Relaxed structures from a DFT study of a Se vacancy near the interface of h-BN on monolayer WSe2

They can include metastable forms and reference structures, such as a clean host or a free molecule. Learned potentials proposed many of the starting structures, and made any amorphous part.

A periodic cell (B168N168Se63W32), relaxed in HSE06+D3(BJ):
431
Lattice="13.1978 11.4296 0 -13.1978 11.4296 0 0 0 16.7688" pbc="T T T"
Se -3.353 3.347 1.581
Se 0.026 3.341 1.625
Se 1.627 6.105 1.622
Se 4.813 6.105 1.622
Se -5.016 6.208 1.58
Se -1.693 6.179 1.597
Se -0.071 9.034 1.579
Se 3.216 9.039 1.574
Se 6.501 9.034 1.579
Se -9.981 9.106 1.604
Se -6.694 9.088 1.587
Se -3.377 9.055 1.58
Se 9.81 9.055 1.58
Se -5.045 11.924 1.581
Se -1.731 11.913 1.573
Se 1.568 11.91 1.569
Se 4.872 11.912 1.569
Se 8.171 11.911 1.572
Se 11.486 11.926 1.579
Se -11.574 12.01 1.628
Se -8.379 12.013 1.629
Se -6.791 14.773 1.627
Se -3.414 14.777 1.582
Se -0.091 14.779 1.573
Se 3.215 14.782 1.573
Se 6.524 14.779 1.573
Se -5.063 17.611 1.599
Se -1.741 17.635 1.581
Se 1.571 17.65 1.581
Se 4.869 17.647 1.581
Se -0.073 20.517 1.586
W -1.705 2.391 3.235
W -3.367 5.248 3.23
W -8.333 8.123 3.235
W -5.034 8.117 3.227
W -1.723 8.097 3.23
W 1.583 8.083 3.231
W 4.85 8.082 3.232
W 8.156 8.1 3.23
W -6.69 10.991 3.239
W -3.382 10.966 3.223
W -0.078 10.954 3.217
W 3.22 10.956 3.216
W 6.516 10.954 3.217
W 9.823 10.966 3.223
W -5.059 13.819 3.236
W -1.743 13.822 3.219
W 1.564 13.821 3.216
W 4.869 13.822 3.216
W 8.176 13.821 3.219
W -3.392 16.678 3.231
W -0.083 16.685 3.223
W 3.219 16.687 3.223
W 6.523 16.685 3.222
W -1.731 19.545 3.226
W 1.569 19.555 3.235
W -0.069 22.421 3.237
W 1.677 2.455 3.315
W 3.22 5.12 3.31
W -0.045 5.23 3.267
W -9.977 11.007 3.273
W -8.44 13.887 3.317
W -6.713 16.661 3.268
Se -3.374 3.341 4.872
Se -0.059 3.322 4.912
Se -5.024 6.206 4.872
Se -1.724 6.198 4.888
Se 1.606 6.192 4.909
Se 4.834 6.191 4.91
Se -9.981 9.068 4.892
Se -6.682 9.075 4.878
Se -3.379 9.061 4.872
Se -0.073 9.053 4.871
Se 3.216 9.057 4.872
Se 6.503 9.054 4.871
Se 9.812 9.062 4.872
Se -5.028 11.917 4.879
Se -1.725 11.914 4.865
Se 1.57 11.913 4.863
Se 4.871 11.915 4.863
Se 8.165 11.912 4.865
Se 11.469 11.919 4.878
Se -11.638 11.951 4.916
Se -8.317 11.953 4.917
Se -6.705 14.753 4.914
Se -3.393 14.771 4.873
Se -0.087 14.774 4.864
Se 3.215 14.775 4.863
Se 6.521 14.774 4.864
Se -5.033 17.63 4.888
Se -1.733 17.634 4.872
Se 1.57 17.636 4.872
Se 4.871 17.634 4.872
Se -0.085 20.506 4.877
Se 3.215 3.348 5.053
B 0.207 1.135 8.302
N 1.621 1.408 8.329
B -2.15 1.951 8.301
N -0.736 2.223 8.299
B 2.093 2.768 8.345
N -3.092 3.039 8.306
B -0.264 3.584 8.3
N 1.15 3.857 8.319
B -2.621 4.4 8.286
B 3.978 4.4 8.334
N -1.207 4.672 8.287
N 5.391 4.672 8.313
B -4.978 5.217 8.27
B 1.621 5.217 8.312
N -3.564 5.489 8.267
N 3.035 5.488 8.309
B -0.736 6.034 8.296
B 5.862 6.034 8.308
N -5.922 6.305 8.283
N 0.677 6.305 8.309
N 7.276 6.305 8.302
B -3.092 6.85 8.275
B 3.507 6.85 8.3
N -1.679 7.123 8.292
N 4.92 7.123 8.308
B -5.45 7.666 8.29
B 1.149 7.666 8.303
B 7.748 7.666 8.295
N -4.036 7.938 8.274
N 2.563 7.937 8.288
N 9.162 7.938 8.276
B -7.805 8.483 8.295
B -1.207 8.483 8.291
B 5.392 8.483 8.297
N -6.391 8.754 8.307
N 0.207 8.754 8.305
N 6.806 8.754 8.305
B -10.163 9.299 8.284
B -3.564 9.299 8.271
B 3.035 9.299 8.274
B 9.634 9.299 8.27
N -8.748 9.572 8.289
N -2.149 9.571 8.273
N 4.449 9.571 8.275
N 11.048 9.572 8.276
B -5.921 10.115 8.289
B 0.678 10.115 8.276
B 7.277 10.115 8.276
N -11.106 10.388 8.292
N -4.507 10.387 8.274
N 2.092 10.387 8.266
N 8.691 10.387 8.267
B -8.278 10.932 8.3
B -1.679 10.932 8.27
B 4.92 10.932 8.268
B 11.519 10.932 8.281
N -6.863 11.204 8.287
N -0.264 11.203 8.259
N 6.335 11.204 8.259
N 12.934 11.204 8.283
B -10.635 11.749 8.318
B -4.036 11.748 8.285
B 2.563 11.748 8.272
B 9.162 11.749 8.279
N -9.221 12.02 8.329
N -2.623 12.02 8.284
N 3.976 12.02 8.277
N 10.575 12.02 8.292
B -6.392 12.565 8.298
B 0.207 12.565 8.264
B 6.806 12.565 8.264
N -4.978 12.838 8.298
N 1.621 12.838 8.274
N 8.22 12.838 8.279
B -8.749 13.381 8.344
B -2.15 13.381 8.286
B 4.448 13.381 8.278
N -7.335 13.652 8.315
N -0.736 13.652 8.266
N 5.863 13.652 8.264
B -4.506 14.198 8.3
B 2.093 14.198 8.277
B 8.692 14.198 8.285
N -3.092 14.469 8.304
N 3.507 14.469 8.29
B -6.863 15.014 8.306
B -0.264 15.014 8.263
B 6.335 15.014 8.261
N -5.449 15.286 8.294
N 1.15 15.286 8.264
N 7.749 15.286 8.268
B -2.621 15.829 8.279
B 3.978 15.83 8.269
N -1.207 16.102 8.265
N 5.392 16.102 8.262
B -4.978 16.647 8.287
B 1.62 16.647 8.267
N -3.564 16.918 8.27
N 3.035 16.919 8.259
B -0.737 17.463 8.277
B 5.862 17.463 8.276
N 0.677 17.735 8.283
B -3.093 18.28 8.274
B 3.506 18.28 8.272
N -1.679 18.553 8.284
N 4.92 18.553 8.284
B 1.149 19.096 8.292
N 2.563 19.367 8.279
B -1.207 19.913 8.29
N 0.207 20.184 8.307
B 0.678 21.544 8.293
N 3.507 3.039 8.373
N 0.205 1.137 11.644
N -2.152 1.954 11.63
B -0.738 2.226 11.64
B -3.095 3.042 11.625
N -0.267 3.587 11.644
N -2.623 4.403 11.627
B -1.209 4.675 11.635
N -4.98 5.219 11.617
B -3.566 5.491 11.622
N -0.738 6.036 11.634
N 5.861 6.036 11.643
B -5.923 6.308 11.617
B 0.676 6.308 11.639
B 7.275 6.308 11.634
N -3.095 6.852 11.622
N 3.504 6.852 11.642
B -1.681 7.124 11.626
B 4.918 7.124 11.638
N -5.452 7.669 11.62
N 1.147 7.668 11.632
N 7.746 7.668 11.627
B -4.038 7.941 11.621
B 2.561 7.941 11.633
B 9.16 7.941 11.622
N -7.808 8.485 11.626
N -1.21 8.485 11.622
N 5.389 8.485 11.628
B -6.394 8.757 11.625
B 0.205 8.757 11.624
B 6.803 8.757 11.624
N -10.165 9.301 11.633
N -3.566 9.301 11.621
N 3.033 9.301 11.623
N 9.632 9.301 11.62
B -8.751 9.573 11.634
B -2.152 9.573 11.62
B 4.447 9.573 11.622
B 11.046 9.573 11.623
N -5.923 10.118 11.63
N 0.676 10.118 11.617
N 7.275 10.118 11.618
B -11.108 10.39 11.639
B -4.509 10.39 11.625
B 2.09 10.39 11.617
B 8.689 10.39 11.619
N -8.28 10.934 11.643
N -1.681 10.934 11.617
N 4.918 10.934 11.615
N 11.517 10.934 11.627
B -6.866 11.206 11.639
B -0.267 11.206 11.615
B 6.332 11.206 11.615
B 12.931 11.206 11.635
N -4.038 11.751 11.625
N 2.561 11.751 11.611
N 9.16 11.751 11.619
B -2.624 12.023 11.62
B 3.975 12.023 11.611
B 10.574 12.023 11.625
N -6.394 12.567 11.643
N 0.205 12.567 11.611
N 6.803 12.567 11.612
B -4.98 12.839 11.633
B 1.619 12.839 11.61
B 8.218 12.839 11.616
N -2.152 13.383 11.618
N 4.447 13.383 11.609
B -0.738 13.656 11.613
B 5.861 13.656 11.61
N -4.509 14.2 11.632
N 2.09 14.2 11.608
N 8.689 14.2 11.617
B -3.095 14.472 11.623
B 3.504 14.472 11.609
N -6.866 15.016 11.65
N -0.267 15.016 11.612
N 6.332 15.016 11.611
B -5.452 15.288 11.638
B 1.147 15.288 11.611
B 7.746 15.288 11.615
N -2.624 15.833 11.62
N 3.975 15.833 11.61
B -1.209 16.105 11.616
B 5.389 16.105 11.612
N -4.98 16.649 11.633
N 1.619 16.649 11.612
B -3.566 16.921 11.625
B 3.033 16.921 11.613
N -0.738 17.465 11.616
N 5.861 17.465 11.615
B 0.676 17.738 11.616
N -3.095 18.282 11.621
N 3.504 18.282 11.618
B -1.681 18.554 11.62
B 4.918 18.554 11.62
N 1.147 19.098 11.621
B 2.561 19.37 11.624
N -1.21 19.915 11.622
B 0.205 20.187 11.625
N 0.676 21.548 11.633
B 1.619 1.409 11.652
N 2.09 2.77 11.659
B 3.504 3.042 11.66
B 1.147 3.859 11.653
N 3.975 4.403 11.659
B 5.389 4.675 11.652
N 1.619 5.219 11.65
B 3.033 5.491 11.652
N -10.636 11.751 11.65
B -9.222 12.023 11.652
N -8.751 13.383 11.659
B -7.337 13.656 11.652
N -3.097 3.045 14.935
N -5.927 6.311 14.946
B -5.455 7.672 14.946
B -1.212 8.489 14.949
N -6.397 8.76 14.938
N 0.202 8.76 14.934
N 6.801 8.76 14.934
B 2.558 11.754 14.945
N -2.628 12.026 14.945
N 3.971 12.026 14.938
N 1.616 12.844 14.938
N 8.215 12.844 14.943
B -2.156 13.387 14.942
B 4.443 13.386 14.934
B 2.088 14.204 14.935
B 8.687 14.204 14.942
N -3.097 14.475 14.935
N 3.502 14.475 14.921
B 3.973 15.835 14.948
N 0.672 17.741 14.946
N -1.684 18.558 14.949
N 4.915 18.558 14.949
B 1.144 19.101 14.949
B -1.212 19.918 14.947
N 0.202 20.19 14.938
B 0.202 1.141 14.991
N 1.615 1.414 14.997
B -2.156 1.957 14.956
N -0.742 2.229 14.987
B 2.087 2.774 15.021
N 3.501 3.046 15.044
B -0.27 3.59 14.995
N 1.144 3.863 15.011
B -2.626 4.406 14.963
B 3.973 4.406 15.032
N -1.213 4.678 14.983
N 5.387 4.679 15.016
B -4.984 5.223 14.958
B 1.615 5.224 15.005
N -3.569 5.495 14.971
N 3.03 5.496 15.018
B -0.742 6.04 14.973
B 5.858 6.039 14.986
N 0.672 6.312 14.976
N 7.271 6.311 14.964
B -3.098 6.856 14.966
B 3.501 6.856 14.992
N -1.684 7.129 14.959
N 4.915 7.129 14.979
B 1.144 7.672 14.959
B 7.743 7.671 14.951
N -4.041 7.944 14.961
N 2.558 7.944 14.974
N 9.157 7.943 14.961
B -7.811 8.489 14.953
B 5.387 8.489 14.957
B -10.168 9.304 14.981
B -3.569 9.305 14.966
B 3.03 9.305 14.967
B 9.629 9.304 14.963
N -8.753 9.577 14.977
N -2.155 9.577 14.959
N 4.444 9.577 14.962
N 11.043 9.577 14.962
B -5.926 10.12 14.968
B 0.673 10.121 14.951
B 7.272 10.12 14.952
N -11.111 10.393 14.989
N -4.512 10.393 14.97
N 2.087 10.393 14.959
N 8.686 10.393 14.96
B -8.283 10.938 14.991
B -1.684 10.938 14.956
B 4.915 10.938 14.955
B 11.514 10.938 14.968
N -6.868 11.209 14.995
N -0.269 11.21 14.961
N 6.33 11.21 14.962
N 12.928 11.209 14.984
B -10.64 11.754 14.996
B -4.041 11.754 14.959
B 9.157 11.754 14.951
N -9.227 12.026 14.998
N 10.57 12.026 14.952
B -6.397 12.571 14.991
B 0.202 12.571 14.952
B 6.801 12.571 14.953
N -4.983 12.844 14.963
B -8.755 13.386 15.021
N -7.34 13.658 15.012
N -0.741 13.658 14.952
N 5.858 13.658 14.95
B -4.511 14.204 14.961
B -6.868 15.02 15.01
B -0.269 15.019 14.957
B 6.329 15.019 14.956
N -5.454 15.292 14.989
N 1.145 15.292 14.952
N 7.744 15.292 14.954
B -2.626 15.835 14.958
N -1.212 16.108 14.961
N 5.386 16.108 14.957
B -4.983 16.653 14.978
B 1.615 16.653 14.956
N -3.569 16.924 14.976
N 3.03 16.924 14.964
B -0.742 17.469 14.952
B 5.857 17.469 14.951
B -3.098 18.285 14.964
B 3.501 18.285 14.963
N 2.558 19.373 14.968
B 0.673 21.55 14.971

A periodic cell (B168N168Se63W32, charge -1, net moment 1 μB), relaxed in HSE06+D3(BJ):
431
Lattice="13.1978 11.4296 0 -13.1978 11.4296 0 0 0 16.7688" pbc="T T T"
Se -3.241 3.267 1.577
Se 0.145 3.277 1.62
Se 1.706 6.045 1.611
Se 4.888 6.026 1.64
Se -4.913 6.122 1.58
Se -1.596 6.106 1.599
Se 6.605 8.95 1.577
Se -9.872 9.01 1.602
Se -6.586 8.997 1.592
Se -3.276 8.974 1.583
Se 0.029 8.958 1.585
Se 3.318 8.956 1.583
Se 9.919 8.973 1.573
Se -4.944 11.84 1.59
Se -1.632 11.831 1.575
Se 1.671 11.828 1.57
Se 4.977 11.827 1.568
Se 8.281 11.83 1.567
Se 11.603 11.848 1.572
Se -11.444 11.932 1.621
Se -8.267 11.895 1.617
Se -6.702 14.664 1.645
Se -3.313 14.693 1.582
Se 0.012 14.694 1.571
Se 3.322 14.695 1.571
Se 6.632 14.693 1.57
Se -4.962 17.527 1.593
Se -1.634 17.554 1.575
Se 1.677 17.561 1.577
Se 4.976 17.559 1.58
Se 0.042 20.435 1.579
W -1.59 2.312 3.228
W -3.264 5.166 3.229
W -8.227 8.029 3.237
W -4.928 8.027 3.229
W -1.626 8.02 3.235
W 1.676 8.008 3.24
W 4.956 8.008 3.238
W 8.266 8.018 3.223
W -6.586 10.894 3.248
W -3.28 10.882 3.228
W 0.023 10.879 3.22
W 3.323 10.878 3.219
W 6.626 10.872 3.213
W 9.936 10.885 3.214
W -4.951 13.736 3.244
W -1.64 13.742 3.219
W 1.669 13.738 3.215
W 4.977 13.737 3.214
W 8.288 13.739 3.214
W -3.287 16.599 3.226
W 0.022 16.601 3.218
W 3.325 16.599 3.221
W 6.628 16.596 3.221
W -1.62 19.465 3.218
W 1.677 19.464 3.231
W 0.047 22.341 3.228
W 1.825 2.397 3.288
W 3.256 5.093 3.338
W 0.05 5.169 3.27
W -9.858 10.902 3.274
W -8.324 13.716 3.344
W -6.607 16.58 3.261
Se 0.066 3.241 4.894
Se -3.258 3.255 4.867
Se -4.921 6.116 4.872
Se -1.63 6.119 4.892
Se 1.673 6.14 4.939
Se 4.955 6.117 4.912
Se -9.878 8.971 4.894
Se -6.574 8.976 4.882
Se -3.279 8.978 4.878
Se 0.023 8.982 4.875
Se 3.321 8.98 4.876
Se 6.618 8.974 4.869
Se 9.923 8.981 4.862
Se -8.207 11.82 4.946
Se -4.923 11.835 4.884
Se -1.624 11.837 4.867
Se 1.674 11.834 4.864
Se 4.981 11.831 4.86
Se 8.28 11.83 4.858
Se 11.586 11.839 4.866
Se -11.52 11.882 4.896
Se -6.59 14.681 4.915
Se -3.286 14.695 4.873
Se 0.016 14.693 4.862
Se 3.323 14.688 4.861
Se 6.631 14.685 4.861
Se -4.931 17.548 4.88
Se 1.674 17.548 4.869
Se 4.976 17.543 4.873
Se -1.627 17.557 4.865
Se 0.026 20.427 4.869
Se 3.344 3.279 5.045
B 0.196 1.158 8.297
N 1.609 1.431 8.326
B -2.162 1.974 8.295
N -0.748 2.245 8.297
B 2.082 2.791 8.346
N -3.104 3.062 8.308
B -0.275 3.606 8.299
N 1.139 3.879 8.324
B -2.632 4.422 8.289
B 3.966 4.422 8.341
N -1.219 4.695 8.291
N 5.38 4.694 8.32
B -4.99 5.24 8.271
B 1.609 5.239 8.318
N -3.575 5.511 8.273
N 3.024 5.511 8.319
B -0.748 6.056 8.299
B 5.85 6.056 8.306
N -5.934 6.328 8.282
N 0.665 6.328 8.317
N 7.264 6.328 8.3
B -3.104 6.872 8.279
B 3.495 6.872 8.305
N -1.691 7.145 8.296
N 4.908 7.146 8.311
B -5.462 7.689 8.293
B 1.137 7.688 8.31
B 7.736 7.688 8.294
N -4.048 7.96 8.281
N 2.551 7.96 8.296
N 9.15 7.96 8.274
B -7.817 8.506 8.299
B -1.218 8.505 8.297
B 5.38 8.505 8.3
N -6.403 8.777 8.318
N 0.195 8.777 8.316
N 6.794 8.777 8.309
B -10.174 9.322 8.286
B -3.576 9.321 8.277
B 3.023 9.321 8.278
B 9.622 9.321 8.266
N -8.76 9.594 8.296
N -2.161 9.594 8.28
N 4.438 9.594 8.28
N 11.037 9.594 8.273
B -5.933 10.137 8.299
B 0.666 10.137 8.282
B 7.266 10.137 8.276
N -11.117 10.41 8.293
N -4.519 10.409 8.284
N 2.08 10.409 8.272
N 8.679 10.409 8.265
B -8.29 10.955 8.305
B -1.691 10.955 8.273
B 4.908 10.954 8.268
B 11.508 10.955 8.275
N -6.875 11.226 8.301
N -0.276 11.226 8.266
N 6.323 11.226 8.261
N 12.922 11.226 8.281
B -10.646 11.771 8.314
B -4.048 11.771 8.287
B 2.551 11.771 8.27
B 9.15 11.771 8.271
N -9.233 12.043 8.331
N -2.634 12.043 8.285
N 3.965 12.043 8.274
N 10.564 12.043 8.283
B -6.404 12.588 8.305
B 0.195 12.587 8.265
B 6.794 12.587 8.262
N -4.99 12.86 8.303
N 1.609 12.86 8.273
N 8.208 12.86 8.274
B -8.761 13.404 8.348
B -2.163 13.403 8.288
B 4.437 13.403 8.277
N -7.347 13.675 8.324
N -0.748 13.675 8.269
N 5.851 13.675 8.264
B -4.518 14.221 8.306
B 2.081 14.22 8.278
B 8.68 14.22 8.283
N -3.104 14.492 8.312
N 3.495 14.492 8.295
B -6.875 15.036 8.311
B -0.276 15.036 8.263
B 6.323 15.036 8.261
N -5.461 15.309 8.304
N 1.138 15.309 8.266
N 7.737 15.309 8.269
B -2.633 15.852 8.282
B 3.966 15.852 8.272
N -1.219 16.124 8.267
N 5.38 16.124 8.264
B -4.99 16.669 8.289
B 1.609 16.67 8.265
N -3.575 16.941 8.274
N 3.024 16.941 8.263
B -0.748 17.486 8.272
B 5.851 17.486 8.274
N 0.665 17.758 8.278
B -3.105 18.302 8.271
B 3.495 18.302 8.272
N -1.691 18.575 8.278
N 4.908 18.575 8.284
B 1.137 19.118 8.29
N 2.551 19.39 8.282
B -1.218 19.935 8.286
N 0.195 20.207 8.308
B 0.667 21.567 8.292
N 3.495 3.062 8.384
N 0.193 1.159 11.641
N -2.163 1.975 11.626
B -0.749 2.248 11.637
B -3.106 3.064 11.622
N -0.278 3.608 11.643
N -2.635 4.425 11.625
B -1.221 4.697 11.635
N -4.991 5.241 11.616
B -3.577 5.513 11.621
N -0.749 6.057 11.634
N 5.85 6.057 11.645
B -5.934 6.33 11.618
B 0.665 6.329 11.64
B 7.263 6.329 11.635
N -3.106 6.874 11.623
N 3.493 6.874 11.644
B -1.692 7.146 11.627
B 4.907 7.146 11.639
N -5.463 7.69 11.622
N 1.136 7.69 11.634
N 7.735 7.69 11.625
B -4.049 7.962 11.623
B 2.55 7.962 11.635
B 9.149 7.962 11.62
N -7.82 8.507 11.627
N -1.221 8.506 11.625
N 5.378 8.507 11.628
B -6.406 8.779 11.627
B 0.193 8.778 11.626
B 6.792 8.779 11.623
N -10.176 9.323 11.632
N -3.577 9.323 11.624
N 3.021 9.323 11.625
N 9.62 9.323 11.616
B -8.762 9.595 11.635
B -2.163 9.595 11.622
B 4.436 9.595 11.622
B 11.034 9.595 11.618
N -5.934 10.139 11.633
N 0.665 10.14 11.619
N 7.264 10.139 11.616
B -11.119 10.412 11.638
B -4.52 10.411 11.629
B 2.079 10.411 11.618
B 8.678 10.412 11.615
N -8.291 10.956 11.645
N -1.692 10.956 11.619
N 4.907 10.956 11.614
N 11.506 10.956 11.622
B -6.877 11.228 11.642
B -0.278 11.228 11.617
B 6.321 11.228 11.613
B 12.92 11.228 11.631
N -10.648 11.772 11.65
N -4.049 11.772 11.629
N 2.55 11.772 11.612
N 9.149 11.772 11.615
B -2.635 12.044 11.622
B 3.964 12.044 11.611
B 10.563 12.044 11.621
N -6.406 12.589 11.646
N 0.193 12.589 11.612
N 6.792 12.589 11.61
B -4.992 12.861 11.637
B 1.607 12.861 11.61
B 8.206 12.861 11.613
N -2.163 13.405 11.619
N 4.436 13.405 11.608
B -0.749 13.677 11.614
B 5.85 13.677 11.609
N -4.52 14.221 11.634
N 2.079 14.221 11.608
N 8.678 14.221 11.614
B -3.106 14.494 11.625
B 3.493 14.494 11.608
N -0.278 15.038 11.612
N 6.321 15.038 11.61
B -5.463 15.31 11.64
B 1.136 15.31 11.61
B 7.735 15.31 11.613
N -2.635 15.854 11.62
N 3.964 15.854 11.609
B -1.221 16.126 11.615
B 5.378 16.126 11.611
N -4.991 16.671 11.634
N 1.607 16.671 11.611
B -3.578 16.943 11.624
B 3.021 16.943 11.612
N -0.749 17.487 11.614
N 5.85 17.487 11.615
B 0.665 17.759 11.614
N -3.106 18.303 11.619
N 3.493 18.303 11.617
B -1.692 18.576 11.617
B 4.907 18.576 11.62
N 1.136 19.12 11.619
B 2.55 19.392 11.622
N -1.221 19.936 11.618
B 0.193 20.209 11.622
N 0.665 21.569 11.63
B 1.608 1.431 11.651
N 2.079 2.792 11.66
B 3.493 3.064 11.661
B 1.136 3.88 11.653
N 3.964 4.425 11.661
B 5.378 4.697 11.654
N 1.607 5.241 11.651
B 3.022 5.513 11.654
B -9.234 12.044 11.653
N -8.762 13.405 11.661
B -7.348 13.677 11.655
N -6.877 15.038 11.652
N -3.108 3.066 14.925
N -5.938 6.332 14.947
B -5.466 7.693 14.946
B 7.732 7.692 14.949
B -1.223 8.51 14.948
N -6.408 8.781 14.933
N 0.191 8.781 14.929
N 6.79 8.781 14.926
B 0.662 10.141 14.95
B 7.261 10.141 14.945
B 2.547 11.775 14.948
B 9.146 11.775 14.949
N -2.639 12.047 14.949
N 3.96 12.047 14.939
N 10.559 12.047 14.949
N 1.604 12.865 14.94
N 8.203 12.864 14.941
B -2.167 13.408 14.943
B 4.432 13.407 14.932
N 5.846 13.679 14.946
B 2.077 14.224 14.934
B 8.676 14.225 14.937
N -3.109 14.496 14.93
N 3.491 14.496 14.914
N 1.134 15.313 14.947
N 7.733 15.313 14.949
B 3.962 15.856 14.943
N 0.661 17.762 14.945
N -1.695 18.579 14.946
B 1.133 19.122 14.945
B -1.223 19.939 14.941
N 0.191 20.211 14.926
B 0.191 1.162 14.987
N 1.604 1.435 14.996
B -2.166 1.978 14.951
N -0.753 2.25 14.98
B 2.076 2.795 15.02
N 3.49 3.067 15.043
B -0.28 3.611 14.991
N 1.134 3.884 15.004
B -2.637 4.427 14.956
B 3.962 4.427 15.032
N -1.224 4.699 14.975
N 5.376 4.699 15.017
B -4.994 5.244 14.957
B 1.605 5.245 15.002
N -3.58 5.516 14.964
N 3.019 5.516 15.012
B -0.753 6.06 14.972
B 5.846 6.06 14.991
N 0.661 6.333 14.972
N 7.26 6.332 14.967
B -3.109 6.877 14.965
B 3.49 6.876 14.992
N -1.695 7.15 14.958
N 4.904 7.15 14.979
B 1.133 7.693 14.958
N -4.052 7.964 14.96
N 2.547 7.965 14.971
N 9.146 7.964 14.955
B -7.822 8.51 14.952
B 5.376 8.509 14.955
B -10.179 9.325 14.978
B -3.58 9.326 14.966
B 3.019 9.325 14.967
B 9.618 9.325 14.957
N -8.764 9.598 14.973
N -2.166 9.598 14.958
N 4.434 9.598 14.959
N 11.033 9.598 14.953
B -5.937 10.142 14.966
N -11.122 10.413 14.982
N -4.523 10.414 14.969
N 2.076 10.414 14.957
N 8.675 10.413 14.953
B -8.294 10.959 14.992
B -1.695 10.959 14.959
B 4.904 10.959 14.954
B 11.503 10.959 14.962
N -6.879 11.23 14.99
N -0.28 11.23 14.959
N 6.319 11.23 14.954
N 12.918 11.23 14.973
B -10.651 11.775 14.998
B -4.053 11.775 14.964
N -9.238 12.047 15
B -6.409 12.592 14.993
B 0.191 12.591 14.953
B 6.79 12.591 14.95
N -4.995 12.865 14.968
B -8.766 13.408 15.024
N -7.352 13.679 15.01
N -0.753 13.679 14.95
B -4.523 14.225 14.963
B -6.88 15.04 15.013
B -0.281 15.04 14.955
B 6.319 15.04 14.953
N -5.465 15.313 14.988
B -2.637 15.856 14.954
N -1.223 16.128 14.956
N 5.376 16.128 14.953
B -4.995 16.674 14.98
B 1.605 16.674 14.954
N -3.579 16.945 14.97
N 3.019 16.945 14.958
B -0.753 17.49 14.951
B 5.846 17.49 14.953
B -3.109 18.306 14.961
B 3.49 18.306 14.961
N 4.904 18.579 14.95
N 2.547 19.394 14.963
B 0.662 21.571 14.963
